Relaxed point defects in Cu2AsLiS4 (I-4)

Each is one defect in a periodic cell, named by the atoms that it adds and removes. Nearby atoms may have rearranged, and its site needn't be the most stable one. Unless it was free, the lattice is the bulk crystal's, which may come from another functional.

One Li vacancy (As6Cu12Li5S24, charge -1), loosely relaxed in r2SCAN:
47
Lattice="2.637 -7.911 -5.3519 2.637 7.911 -5.3519 7.911 -2.637 5.3519" pbc="T T T"
Cu 5.316 -2.67 -7.99
Li 7.897 0.002 -8.031
S 6.564 -4.067 -6.713
S 4.039 -1.342 -6.658
S 9.297 -1.343 -6.66
S 6.511 1.316 -6.633
S 4.028 3.959 -6.649
As 5.29 -5.262 -5.386
Cu 7.87 -2.7 -5.413
As 10.528 -0.015 -5.353
As 5.258 0.002 -5.323
Cu 2.688 2.601 -5.314
Cu 7.859 2.667 -5.312
As 5.298 5.247 -5.329
S 6.583 -6.505 -4.059
S 3.959 -4.032 -4.061
S 9.239 -4.047 -4.072
S 6.622 -1.258 -4.079
S 11.866 -1.232 -4.05
S 9.221 1.239 -4.053
S 3.954 6.505 -4.066
S 4.08 1.293 -3.995
S 6.492 3.981 -3.992
Cu 2.642 -5.266 -2.666
Cu 7.905 -5.261 -2.68
Li 5.278 -2.619 -2.676
Li 10.538 -2.637 -2.667
Cu 2.687 0.058 -2.705
Cu 7.877 5.238 -2.718
Cu 7.875 0.034 -2.643
S 6.603 1.411 -1.372
S 9.139 -6.583 -1.282
S 6.648 -3.973 -1.277
S 3.877 -1.301 -1.291
S 9.148 -1.285 -1.271
S 1.383 1.309 -1.299
S 9.147 3.965 -1.285
Cu 5.296 0.051 -0.056
Cu 10.549 -5.271 -0.009
As 7.904 -2.632 -0.001
As 7.895 2.594 -0.035
S 9.255 -3.836 1.298
S 6.56 -1.397 1.275
S 9.241 1.397 1.299
Li 7.919 -5.25 2.675
Li 7.899 0.002 2.67
Cu 7.911 -2.642 5.345

One As vacancy (As5Cu12Li6S24, charge -5), loosely relaxed in r2SCAN:
47
Lattice="2.637 -7.911 -5.3519 2.637 7.911 -5.3519 7.911 -2.637 5.3519" pbc="T T T"
Cu 5.255 0.006 -10.641
Cu 5.193 -2.614 -7.969
Li 7.867 0.063 -7.987
S 4.013 -1.215 -6.789
S 6.474 -3.956 -6.669
S 9.22 -1.395 -6.683
S 6.488 1.317 -6.72
S 4.026 3.973 -6.638
Cu 2.73 -2.412 -5.486
Cu 7.82 2.476 -5.443
As 5.243 -5.237 -5.301
Cu 7.747 -2.566 -5.344
Cu 2.828 2.57 -5.239
S 6.664 -6.582 -4.06
S 9.136 -4.003 -4.146
S 3.854 -3.894 -4.099
S 9.217 1.199 -4.064
S 6.599 -1.337 -3.954
S 11.866 -1.199 -4.006
S 4.03 1.245 -3.978
S 6.621 3.99 -4.038
S 3.93 6.487 -3.992
Cu 7.918 -5.283 -2.666
Cu 2.718 -5.213 -2.654
Li 5.31 -2.661 -2.669
Li 10.498 -2.677 -2.716
Cu 7.942 -0.159 -2.693
Cu 2.651 0.093 -2.736
Li 5.231 2.6 -2.678
Li 10.529 2.631 -2.693
Cu 7.907 5.277 -2.671
S 3.885 -1.255 -1.358
S 6.725 1.268 -1.372
S 9.244 -6.5 -1.275
S 9.157 3.958 -1.26
S 6.583 -4.08 -1.237
S 9.305 -1.253 -1.242
S 1.351 1.285 -1.24
As 7.9 -7.933 -0.05
As 7.949 -2.628 -0.078
Cu 5.322 -0.009 -0.059
As 2.669 -2.623 0.011
As 7.888 2.593 0.034
S 9.294 1.347 1.237
S 9.222 -3.856 1.308
S 6.595 -1.37 1.301
Li 7.949 0.03 2.69

One As vacancy (As5Cu12Li6S24, charge -3, atomic moments summing to 1.6 μB), relaxed in r2SCAN:
47
Lattice="2.637 -7.911 -5.3519 2.637 7.911 -5.3519 7.911 -2.637 5.3519" pbc="T T T"
Cu 5.252 0.005 -10.623
Cu 5.193 -2.574 -7.958
Li 7.857 0.089 -7.978
S 6.503 -3.952 -6.669
S 9.265 -1.356 -6.707
S 3.995 -1.276 -6.671
S 4.054 3.98 -6.668
S 6.459 1.257 -6.646
Cu 7.814 2.507 -5.474
As 5.266 -5.259 -5.354
As 10.525 -0.036 -5.365
Cu 7.832 -2.587 -5.323
Cu 2.748 2.603 -5.288
S 6.621 -6.529 -4.079
S 3.943 -4.005 -4.113
S 9.174 -3.998 -4.103
S 3.955 1.245 -4.062
S 9.214 1.241 -4.085
S 6.616 4.012 -4.072
S 6.66 -1.331 -3.962
S 11.883 -1.187 -3.991
S 3.944 6.504 -4.001
Cu 7.909 -5.269 -2.67
Li 10.566 -2.675 -2.668
Li 5.307 -2.64 -2.691
Cu 7.943 -0.102 -2.698
Cu 2.672 0.112 -2.712
Li 5.221 2.588 -2.74
Li 10.523 2.639 -2.681
Cu 2.764 -5.275 -2.618
S 9.177 -6.568 -1.281
S 3.869 -1.278 -1.337
S 9.237 -1.269 -1.271
S 6.708 1.303 -1.339
S 9.156 3.98 -1.259
S 6.608 -4.035 -1.247
S 1.356 1.291 -1.248
Cu 10.557 -5.163 -0.116
Cu 5.291 0 -0.059
As 7.938 -2.654 -0.045
As 2.648 -2.622 0.008
As 7.898 2.624 0.015
S 9.222 -3.862 1.322
S 6.614 -1.393 1.273
S 9.295 1.391 1.267
Cu 5.277 -2.637 2.654
Li 7.946 0.022 2.672

One As vacancy (As5Cu12Li6S24, charge -4, atomic moments summing to 0.8 μB), relaxed in r2SCAN:
47
Lattice="2.637 -7.911 -5.3519 2.637 7.911 -5.3519 7.911 -2.637 5.3519" pbc="T T T"
Cu 5.248 -0.007 -10.626
Cu 5.157 -2.586 -7.997
Li 7.856 0.075 -7.995
S 6.461 -3.924 -6.667
S 9.239 -1.376 -6.707
S 3.994 -1.241 -6.733
S 6.496 1.29 -6.683
S 4.059 3.964 -6.657
Cu 7.834 2.49 -5.453
As 5.26 -5.254 -5.351
As 10.525 -0.039 -5.381
Cu 7.798 -2.559 -5.314
Cu 2.82 2.556 -5.254
S 6.634 -6.544 -4.077
S 3.916 -3.982 -4.138
S 9.148 -3.997 -4.13
S 9.221 1.22 -4.068
S 6.628 4.002 -4.061
S 11.871 -1.203 -3.996
S 4.008 1.255 -3.958
S 3.933 6.486 -3.995
S 6.607 -1.324 -3.946
Cu 7.909 -5.271 -2.67
Li 5.297 -2.666 -2.679
Li 10.524 -2.675 -2.687
Cu 7.927 -0.127 -2.699
Cu 2.646 0.104 -2.695
Li 5.234 2.638 -2.686
Li 10.54 2.63 -2.685
Cu 2.75 -5.262 -2.65
S 6.706 1.297 -1.359
S 9.191 -6.54 -1.264
S 3.882 -1.277 -1.342
S 9.276 -1.236 -1.261
S 9.16 3.967 -1.266
S 6.598 -4.052 -1.236
S 1.339 1.29 -1.242
Cu 10.594 -5.106 -0.133
As 7.959 -2.64 -0.059
Cu 5.31 -0.001 -0.054
As 2.664 -2.628 0.009
As 7.897 2.607 0.018
S 9.287 1.35 1.224
S 9.241 -3.866 1.32
S 6.615 -1.38 1.284
Cu 5.277 -2.638 2.663
Li 7.938 0.042 2.682

One As vacancy (As5Cu12Li6S24, charge -2, atomic moments summing to 2.3 μB), relaxed in r2SCAN:
47
Lattice="2.637 -7.911 -5.3519 2.637 7.911 -5.3519 7.911 -2.637 5.3519" pbc="T T T"
Cu 5.266 0.016 -10.65
Cu 5.203 -2.618 -7.958
Li 7.841 0.045 -7.961
S 6.528 -3.972 -6.659
S 3.962 -1.328 -6.709
S 9.29 -1.345 -6.669
S 4.039 3.993 -6.668
S 6.528 1.347 -6.628
As 5.272 -5.273 -5.36
Cu 7.85 2.597 -5.404
Cu 7.854 -2.595 -5.313
As 10.528 -0.019 -5.347
Cu 2.738 2.611 -5.303
S 3.981 1.192 -4.168
S 6.596 -6.525 -4.06
S 3.935 -4.023 -4.103
S 9.193 -4.009 -4.086
S 9.229 1.235 -4.05
S 6.641 -1.335 -3.989
S 11.885 -1.187 -4.013
S 6.588 4.042 -4.029
S 3.941 6.49 -4.023
Cu 2.713 0.107 -2.752
Li 5.19 2.536 -2.768
Cu 7.904 -5.267 -2.678
Li 5.29 -2.631 -2.696
Li 10.555 -2.64 -2.657
Cu 7.899 -0.11 -2.708
Cu 2.763 -5.274 -2.606
S 9.148 -6.579 -1.281
S 6.631 -4 -1.262
S 3.869 -1.28 -1.321
S 9.184 -1.277 -1.258
S 1.39 1.285 -1.279
S 6.697 1.305 -1.327
S 9.15 3.985 -1.258
Cu 10.57 -5.212 -0.125
As 2.648 -2.619 0.004
As 7.93 -2.647 -0.023
Cu 5.281 0.012 -0.045
As 7.9 2.627 0.012
S 9.234 -3.858 1.303
S 6.609 -1.386 1.277
S 9.28 1.382 1.271
Li 7.892 -5.241 2.673
Cu 5.284 -2.622 2.664
Li 7.938 0.017 2.683

One interstitial S atom (As6Cu12Li6S25, charge -2), loosely relaxed in r2SCAN:
49
Lattice="2.637 -7.911 -5.3519 2.637 7.911 -5.3519 7.911 -2.637 5.3519" pbc="T T T"
Cu 5.493 -2.548 -8.155
Cu 5.009 2.635 -7.784
S 6.725 -3.951 -6.85
S 4.164 -1.339 -6.728
S 9.361 -1.385 -6.616
S 6.532 1.346 -6.649
S 3.881 3.964 -6.385
As 4.734 -4.713 -5.973
Cu 2.938 -2.818 -5.492
Cu 7.953 -2.711 -5.389
As 5.367 -0.047 -5.365
Cu 2.588 2.522 -5.172
S 9.306 -4.046 -4.086
S 6.681 -1.315 -4.069
S 9.32 1.184 -4.078
S 6.696 4.027 -4.09
S 4.105 6.66 -4.123
S 11.962 -1.297 -4.036
S 4.043 1.137 -4.035
S 6.991 -6.716 -3.912
S 5.296 -5.259 -3.893
S 3.471 -3.622 -3.503
Li 5.391 2.589 -2.778
Li 5.438 -7.848 -2.66
Li 10.598 -2.653 -2.665
Cu 2.721 -0.171 -2.748
Cu 8.011 -0.083 -2.689
Cu 8.2 -5.329 -2.586
Li 5.343 -2.68 -2.634
S 1.409 1.196 -1.571
S 6.787 1.297 -1.382
S 9.33 -6.717 -1.258
S 6.819 -4.016 -1.324
S 3.996 -1.272 -1.265
S 9.255 3.957 -1.338
S 9.223 -1.363 -1.238
Cu 5.418 0.04 -0.112
Cu 0.081 0.052 -0.102
As 8.013 -7.981 -0.008
Cu 5.375 -5.295 -0.046
As 2.721 -2.605 -0.004
As 7.994 2.632 -0.033
As 7.989 -2.73 0.064
S 9.412 -4.067 1.177
S 6.572 -1.405 1.196
S 9.269 1.453 1.373
Li 7.895 -0.104 2.539
Li 8.055 -5.325 2.651
Cu 5.351 -2.634 2.668

One interstitial S atom (As6Cu12Li6S25, charge -1, atomic moments summing to 0.8 μB), loosely relaxed in r2SCAN:
49
Lattice="2.637 -7.911 -5.3519 2.637 7.911 -5.3519 7.911 -2.637 5.3519" pbc="T T T"
Cu 5.49 -2.549 -8.153
Cu 5.033 2.604 -7.806
S 6.725 -3.964 -6.856
S 4.155 -1.35 -6.717
S 9.369 -1.383 -6.615
S 6.55 1.315 -6.623
S 3.918 3.969 -6.416
As 4.737 -4.702 -6.014
Cu 2.909 -2.814 -5.463
Cu 7.941 -2.711 -5.396
As 5.36 -0.061 -5.359
Cu 2.607 2.543 -5.197
S 9.295 -4.043 -4.099
S 6.674 -1.317 -4.068
S 9.323 1.186 -4.069
S 6.701 4.03 -4.081
S 4.114 6.657 -4.116
S 6.976 -6.685 -3.953
S 11.967 -1.302 -4.042
S 4.046 1.141 -4.044
S 5.295 -5.234 -3.883
S 3.496 -3.66 -3.506
Cu 2.715 -0.153 -2.763
Li 5.402 2.576 -2.781
Li 10.598 -2.661 -2.66
Cu 8.009 -0.085 -2.697
Li 5.448 -7.854 -2.642
Cu 8.178 -5.318 -2.611
Li 5.358 -2.654 -2.602
S 1.42 1.205 -1.549
S 6.786 1.284 -1.375
S 9.307 -6.711 -1.267
S 6.802 -4.012 -1.313
S 3.975 -1.271 -1.274
S 9.249 3.953 -1.315
S 9.227 -1.356 -1.247
Cu 5.411 0.015 -0.097
Cu 0.09 0.054 -0.095
As 7.999 -7.978 -0.002
Cu 5.373 -5.299 -0.027
As 7.988 -2.713 0.04
As 2.729 -2.607 0.01
As 7.994 2.616 -0.037
S 9.37 -4.024 1.177
S 6.589 -1.426 1.205
S 9.279 1.447 1.362
Li 7.904 -0.104 2.541
Li 8.041 -5.306 2.657
Cu 5.358 -2.64 2.68

One interstitial Cu atom (As6Cu13Li6S24, charge +1), loosely relaxed in r2SCAN:
49
Lattice="2.637 -7.911 -5.3519 2.637 7.911 -5.3519 7.911 -2.637 5.3519" pbc="T T T"
Cu 5.258 -2.622 -8.027
Li 7.897 -0.012 -8.018
Cu 5.262 2.638 -8.019
S 4.001 -1.262 -6.675
S 6.47 -3.948 -6.633
S 9.279 -1.372 -6.641
S 6.518 1.338 -6.632
S 3.997 3.929 -6.645
As 5.243 -5.304 -5.355
Cu 7.824 -2.601 -5.384
Cu 2.68 2.571 -5.364
As 5.261 5.241 -5.356
As 10.511 -0.066 -5.323
As 5.297 0.041 -5.306
S 6.58 -6.528 -4.072
S 3.927 -4.051 -4.078
S 9.236 -4.04 -4.114
S 11.882 -1.262 -4.06
S 9.219 1.217 -4.06
S 6.594 4.019 -4.073
S 3.951 6.498 -4.069
S 6.581 -1.233 -4.028
S 3.96 1.244 -4.011
Cu 7.907 -5.298 -2.694
Li 5.248 -2.666 -2.684
Li 10.508 -2.52 -2.67
Cu 2.633 -0.027 -2.681
Cu 7.9 0.004 -2.674
Li 5.244 2.7 -2.678
Cu 10.529 -5.256 -2.6
S 6.601 1.293 -1.357
S 9.169 3.974 -1.363
S 9.147 -6.67 -1.336
S 6.671 -3.987 -1.326
S 3.855 -1.351 -1.303
S 9.119 -1.282 -1.261
S 1.39 1.268 -1.3
As 7.898 2.625 -0.168
Cu 10.53 -5.297 -0.07
Cu 5.292 -5.28 -0.019
As 7.895 -2.667 -0.016
Cu 5.232 -0.022 -0.038
Cu 10.537 5.242 -0.022
S 6.562 -1.421 1.247
S 9.239 -3.882 1.268
S 9.193 1.4 1.259
Li 7.935 -5.289 2.636
Cu 5.257 -2.629 2.645
Li 7.903 -0.131 2.652

One interstitial As atom (As7Cu12Li6S24, charge +3), loosely relaxed in r2SCAN:
49
Lattice="2.637 -7.911 -5.3519 2.637 7.911 -5.3519 7.911 -2.637 5.3519" pbc="T T T"
Cu 5.243 -2.506 -8.156
Cu 5.261 2.569 -8.015
Li 7.882 -0.166 -7.873
S 6.415 -3.877 -6.756
S 9.397 -1.427 -6.656
S 4.014 -1.3 -6.685
S 6.54 1.306 -6.659
S 4.088 3.956 -6.671
As 5.154 -5.112 -5.451
Cu 7.799 -2.574 -5.498
As 5.26 0.022 -5.381
Cu 2.673 2.668 -5.392
Cu 2.707 -2.49 -5.271
As 10.537 -0.169 -5.219
S 9.2 -4.064 -4.396
S 6.552 -1.256 -4.11
S 9.201 1.167 -4.075
S 3.96 1.271 -4.093
S 6.65 4.033 -4.088
S 4.03 6.532 -4.103
S 3.861 -4.035 -4.048
S 11.87 -1.389 -3.964
S 6.475 -6.484 -3.945
As 8.753 -6.252 -3.787
Li 5.176 -2.558 -2.756
Li 5.223 2.733 -2.761
Li 10.4 -2.739 -2.664
Cu 7.873 -0.069 -2.727
Cu 2.662 0.067 -2.702
Cu 7.397 -5.66 -1.928
S 6.676 1.353 -1.486
S 9.355 4.029 -1.482
S 6.566 -3.775 -1.268
S 9.163 -1.271 -1.308
S 3.893 -1.235 -1.308
S 1.419 1.301 -1.269
S 9.202 -6.626 -1.01
As 8.11 2.68 -0.337
Cu 5.33 -5.289 -0.066
Cu 5.358 0 -0.097
As 2.699 -2.646 -0.032
As 7.971 -2.586 -0.004
Cu 0.03 -0.002 -0.006
S 9.247 1.497 1.172
S 9.237 -3.816 1.318
S 6.669 -1.35 1.297
Li 8.002 -5.377 2.547
Cu 5.346 -2.642 2.576
Li 8.028 0.029 2.733

One interstitial As atom (As7Cu12Li6S24, charge +2, atomic moments summing to 0.7 μB), loosely relaxed in r2SCAN:
49
Lattice="2.637 -7.911 -5.3519 2.637 7.911 -5.3519 7.911 -2.637 5.3519" pbc="T T T"
Cu 5.238 -2.435 -8.217
Li 7.894 -0.204 -7.815
S 6.373 -3.834 -6.863
S 4.007 -1.292 -6.72
S 6.536 1.311 -6.662
S 4.108 3.977 -6.669
S 9.397 -1.465 -6.599
As 5.195 -5.11 -5.461
Cu 7.756 -2.623 -5.538
Cu 2.664 -7.851 -5.379
As 5.249 0.018 -5.388
Cu 2.697 2.632 -5.44
Cu 2.691 -2.466 -5.304
As 10.542 -0.171 -5.194
S 9.172 -4.074 -4.402
S 3.848 -3.976 -4.094
S 6.549 -1.272 -4.135
S 3.951 1.259 -4.1
S 6.631 4.043 -4.079
S 4.048 6.615 -4.142
S 9.206 1.159 -4.043
S 11.877 -1.38 -3.929
S 6.615 -6.721 -3.814
As 8.794 -6.276 -3.65
Li 5.166 -2.56 -2.758
Li 5.204 2.725 -2.753
Cu 2.662 -5.304 -2.681
Li 10.386 -2.755 -2.703
Cu 7.845 -0.083 -2.726
Cu 2.635 0.091 -2.679
Cu 7.377 -5.698 -1.84
S 6.662 1.344 -1.469
S 9.325 4.033 -1.456
S 6.553 -3.786 -1.26
S 9.153 -1.3 -1.329
S 3.899 -1.205 -1.315
S 1.347 1.369 -1.333
S 9.233 -6.662 -0.986
As 8.093 2.661 -0.317
Cu 5.374 0.018 -0.081
Cu 5.31 -5.297 -0.05
As 2.707 -2.608 -0.03
As 7.966 -2.593 0.019
S 9.312 1.497 1.122
S 9.244 -3.83 1.314
S 6.672 -1.363 1.294
Li 7.998 -5.355 2.581
Cu 5.337 -2.63 2.584
Li 8.06 0.073 2.627

S in place of one Li atom (As6Cu12Li5S25, charge +1), loosely relaxed in r2SCAN:
48
Lattice="2.637 -7.911 -5.3519 2.637 7.911 -5.3519 7.911 -2.637 5.3519" pbc="T T T"
Cu 5.495 -2.938 -8.032
Li 7.952 -0.088 -8.019
Cu 5.267 2.534 -7.963
S 4.206 -1.513 -6.733
S 9.376 -1.359 -6.651
S 6.58 1.23 -6.682
S 4.047 3.943 -6.691
S 6.51 -3.824 -6.177
Cu 2.711 -2.637 -5.379
As 5.29 -0.072 -5.379
As 10.583 -0.031 -5.316
As 5.196 -5.327 -5.153
Cu 8.125 -2.572 -5.205
S 6.722 4.057 -4.201
S 6.674 -1.245 -4.069
S 9.269 1.255 -4.07
S 3.994 6.449 -4.069
S 6.615 -6.574 -4.009
S 9.267 -4.083 -3.986
S 11.861 -1.29 -4.006
S 3.485 1.539 -3.952
S 3.894 -4.045 -3.934
S 4.312 3.007 -3.008
Li 5.31 -2.593 -2.686
Cu 7.885 0.105 -2.677
Cu 7.925 -5.348 -2.64
Li 10.637 -2.745 -2.604
Cu 2.451 0.063 -2.546
S 9.124 -1.341 -1.41
S 3.871 -1.243 -1.361
S 6.611 1.437 -1.378
S 6.698 -3.961 -1.335
S 9.161 3.96 -1.314
S 9.18 -6.603 -1.242
S 1.276 1.358 -1.157
Cu 10.341 0.124 -0.246
Cu 5.325 -5.322 -0.089
As 2.696 -2.642 -0.064
Cu 5.296 0.064 -0.11
As 7.913 -2.624 -0.043
As 7.87 2.656 -0.049
Cu 10.516 5.187 0.055
S 9.32 -3.819 1.234
S 6.604 -1.362 1.225
S 9.173 1.422 1.253
Li 7.97 -5.226 2.623
Cu 5.311 -2.64 2.601
Li 7.886 0.014 2.672

S in place of one Li atom (As6Cu12Li5S25, charge -1), loosely relaxed in r2SCAN:
48
Lattice="2.637 -7.911 -5.3519 2.637 7.911 -5.3519 7.911 -2.637 5.3519" pbc="T T T"
Cu 5.089 -2.382 -8.364
Li 7.927 -0.062 -8.001
Cu 5.177 2.473 -7.94
S 3.961 -1.398 -6.727
S 9.34 -1.408 -6.73
S 6.482 1.151 -6.675
S 4.013 3.95 -6.684
S 6.081 -3.641 -6.587
Cu 7.867 -2.61 -5.444
As 10.569 -0.095 -5.382
Cu 2.665 -2.617 -5.266
As 5.097 -0.013 -5.275
Cu 2.668 2.721 -5.303
As 5.144 -5.328 -5.121
S 6.786 4.036 -4.335
S 9.105 -4.12 -4.244
S 6.595 -1.313 -4.108
S 9.263 1.176 -4.118
S 4.06 6.511 -4.124
S 6.633 -6.61 -4.005
S 11.813 -1.348 -4.023
S 3.839 -4.062 -3.86
S 3.926 1.888 -3.583
Li 10.42 -2.794 -2.754
Cu 8.018 -0.14 -2.755
Cu 7.961 -5.355 -2.669
Li 5.343 -2.647 -2.643
Cu 2.713 0.271 -2.533
S 4.769 3.261 -2.311
S 3.923 -1.236 -1.374
S 6.736 1.127 -1.398
S 9.134 3.883 -1.381
S 6.804 -3.978 -1.297
S 9.31 -1.312 -1.268
S 9.202 -6.608 -1.219
S 1.265 1.324 -1.117
Cu 5.336 -5.434 -0.174
As 7.826 2.54 -0.15
As 2.731 -2.667 -0.112
As 8.036 -2.622 0.001
Cu 5.333 -0.038 -0.011
Cu 10.447 5.13 0.021
S 9.13 1.41 1.217
S 6.686 -1.396 1.284
S 9.406 -3.729 1.38
Li 7.987 -5.259 2.559
Cu 5.304 -2.675 2.56
Li 7.948 0.021 2.718

S in place of one Li atom (As6Cu12Li5S25, charge -3), loosely relaxed in r2SCAN:
48
Lattice="2.637 -7.911 -5.3519 2.637 7.911 -5.3519 7.911 -2.637 5.3519" pbc="T T T"
Cu 5.134 -2.402 -8.466
Cu 5.225 2.597 -7.997
S 4.101 -1.323 -6.855
S 6.6 1.238 -6.79
S 9.278 -1.511 -6.621
S 3.989 3.912 -6.6
S 5.814 -3.962 -6.12
Cu 2.746 -2.456 -5.429
As 5.165 0.117 -5.402
Cu 7.733 -2.746 -5.313
Cu 2.622 2.634 -5.268
As 4.919 -5.658 -4.727
S 9.146 -4.127 -4.187
S 6.701 3.965 -4.22
S 6.582 -1.189 -4.148
S 9.313 1.216 -4.139
S 4.109 6.538 -4.144
S 6.931 -6.827 -4.002
S 11.842 -1.319 -4.015
S 3.71 -3.767 -3.896
S 3.864 1.873 -3.521
Li 10.446 -2.743 -2.757
Cu 8.05 -0.078 -2.774
Li 5.458 -8.012 -2.679
Li 5.348 -2.599 -2.716
Cu 8.011 -5.39 -2.643
Cu 2.685 0.228 -2.527
S 4.49 3.369 -2.213
S 6.731 1.234 -1.505
S 6.79 -3.967 -1.359
S 3.949 -1.252 -1.395
S 9.17 3.881 -1.397
S 9.264 -1.323 -1.286
S 9.283 -6.587 -1.207
S 1.197 1.283 -1.21
Cu 5.365 -5.344 -0.165
Cu 5.438 -0.031 -0.193
As 7.837 2.56 -0.165
As 7.966 -8 -0.062
As 2.757 -2.674 -0.102
As 8.002 -2.638 0.044
Cu 10.447 5.145 -0.036
S 6.583 -1.369 1.23
S 9.113 1.39 1.214
S 9.461 -3.782 1.308
Li 8.076 -5.278 2.568
Cu 5.265 -2.662 2.588
Li 7.888 -0.013 2.684

S in place of one Cu atom (As6Cu11Li6S25, charge +1), loosely relaxed in r2SCAN:
48
Lattice="2.637 -7.911 -5.3519 2.637 7.911 -5.3519 7.911 -2.637 5.3519" pbc="T T T"
Cu 5.303 -2.564 -8.052
S 5.203 2.683 -7.263
S 6.598 -3.95 -6.826
S 9.202 -1.204 -6.793
S 3.979 -1.326 -6.722
S 6.528 1.535 -6.214
S 3.967 3.791 -6.089
As 5.323 -5.24 -5.53
Cu 7.919 -2.629 -5.498
As 5.154 -0.181 -5.247
S 4.012 -4.079 -4.298
S 11.819 -1.226 -4.316
S 6.605 -6.472 -4.189
S 9.232 -3.983 -4.165
S 6.618 -1.335 -4.077
S 9.27 1.18 -4.04
S 3.927 6.673 -4.042
S 3.89 1.071 -3.946
S 6.674 4.143 -3.903
Cu 7.89 -5.216 -2.806
Li 5.209 -2.742 -2.76
Li 10.583 -2.565 -2.82
Li 5.317 2.57 -2.767
Li 5.171 -7.607 -2.702
Cu 7.924 -0.076 -2.698
Cu 2.532 -0.164 -2.634
Li 10.659 2.444 -2.609
S 9.09 -6.552 -1.423
S 1.399 1.327 -1.423
S 6.704 1.284 -1.361
S 9.218 3.893 -1.361
S 6.664 -3.972 -1.348
S 9.143 -1.398 -1.313
S 3.917 -1.338 -1.29
As 7.885 -7.905 -0.134
Cu 10.523 -5.335 -0.118
Cu 5.326 0.012 -0.059
As 7.905 2.644 -0.056
As 7.905 -2.706 -0.004
Cu 5.488 -5.085 0.21
As 2.767 -2.464 0.206
Cu 10.282 -0.26 0.251
S 9.219 -4.007 1.26
S 6.632 -1.388 1.253
S 9.208 1.462 1.315
Li 7.89 0.036 2.647
Cu 5.4 -2.528 2.768
Cu 7.915 -2.604 5.202

Li in place of one S atom (As6Cu12Li7S23, charge +1), loosely relaxed in r2SCAN:
48
Lattice="2.637 -7.911 -5.3519 2.637 7.911 -5.3519 7.911 -2.637 5.3519" pbc="T T T"
Cu 5.305 -2.609 -8.015
S 6.583 -3.931 -6.666
S 3.994 -1.292 -6.695
S 9.238 -1.246 -6.664
S 6.49 1.356 -6.662
S 3.976 3.939 -6.709
Cu 2.652 -7.855 -5.357
As 5.32 -5.266 -5.405
As 5.21 0.035 -5.408
As 5.185 5.228 -5.365
Cu 7.883 -2.54 -5.327
Cu 7.856 2.629 -5.341
S 6.696 -6.456 -4.081
S 3.977 -4.04 -4.125
S 6.43 -1.262 -4.067
S 11.891 -1.17 -4.107
S 3.904 1.281 -4.094
S 9.24 1.265 -4.083
S 3.937 6.536 -4.076
S 9.275 -3.833 -4.025
S 6.594 4.063 -4.047
Cu 8.184 -0.427 -3.125
Li 5.266 -7.824 -2.735
Cu 2.651 -5.227 -2.714
Cu 7.991 -5.171 -2.73
Li 5.203 -2.69 -2.655
Li 10.596 -2.487 -2.665
Cu 2.611 0.021 -2.722
Li 5.275 2.608 -2.718
Li 10.487 2.718 -2.648
S 9.154 -6.535 -1.346
S 6.619 -4.014 -1.32
S 3.775 -1.379 -1.336
S 9.084 -1.218 -1.295
S 1.425 1.325 -1.311
S 9.141 4.108 -1.304
As 7.729 2.789 -0.164
As 7.928 -7.872 -0.064
Cu 10.559 -5.269 -0.053
Li 7.66 0.274 -0.145
As 7.863 -2.731 -0.036
Cu 10.509 0.111 -0.003
Cu 4.848 -0.39 0.344
S 9.16 1.574 1.225
S 9.224 -3.887 1.255
S 6.619 -1.34 1.29
Cu 5.197 -2.533 2.671
Li 8.017 0.103 2.723

Li in place of one As atom (As5Cu12Li7S24, charge -4), relaxed in r2SCAN:
48
Lattice="2.637 -7.911 -5.3519 2.637 7.911 -5.3519 7.911 -2.637 5.3519" pbc="T T T"
Cu 5.24 -0.016 -10.614
Cu 5.17 -2.623 -8.022
S 3.929 -1.29 -6.793
S 6.456 -3.913 -6.652
S 9.252 -1.38 -6.687
S 6.596 1.348 -6.738
S 4.046 3.962 -6.666
As 5.243 -5.242 -5.354
As 10.517 -0.043 -5.365
Cu 7.862 2.545 -5.386
Cu 7.812 -2.582 -5.343
Li 5.288 -0.029 -5.318
Cu 2.805 2.594 -5.294
S 6.623 -6.526 -4.097
S 3.913 -3.966 -4.124
S 9.154 -4.025 -4.135
S 11.861 -1.205 -3.985
S 9.225 1.217 -4.049
S 6.623 4.004 -4.042
S 3.936 6.468 -3.999
S 6.625 -1.362 -3.932
S 3.968 1.312 -3.93
Li 5.255 -7.859 -2.675
Cu 7.909 -5.276 -2.671
Cu 2.723 -5.245 -2.657
Li 5.329 -2.684 -2.666
Li 10.482 -2.672 -2.706
Cu 7.936 -0.09 -2.691
Cu 2.635 0.075 -2.677
Li 10.535 2.641 -2.674
Li 5.207 2.662 -2.662
S 6.695 1.299 -1.38
S 9.157 -6.585 -1.273
S 3.883 -1.289 -1.344
S 9.157 3.964 -1.257
S 6.658 -4.026 -1.215
S 9.25 -1.265 -1.237
S 1.329 1.289 -1.229
Cu 10.565 -5.155 -0.118
Cu 5.306 0.005 -0.073
As 2.664 -2.638 0.003
As 7.98 -2.639 -0.038
As 7.884 2.593 0.018
S 9.257 1.34 1.216
S 9.248 -3.875 1.327
S 6.615 -1.386 1.271
Cu 5.289 -2.631 2.663
Li 7.938 0.023 2.68
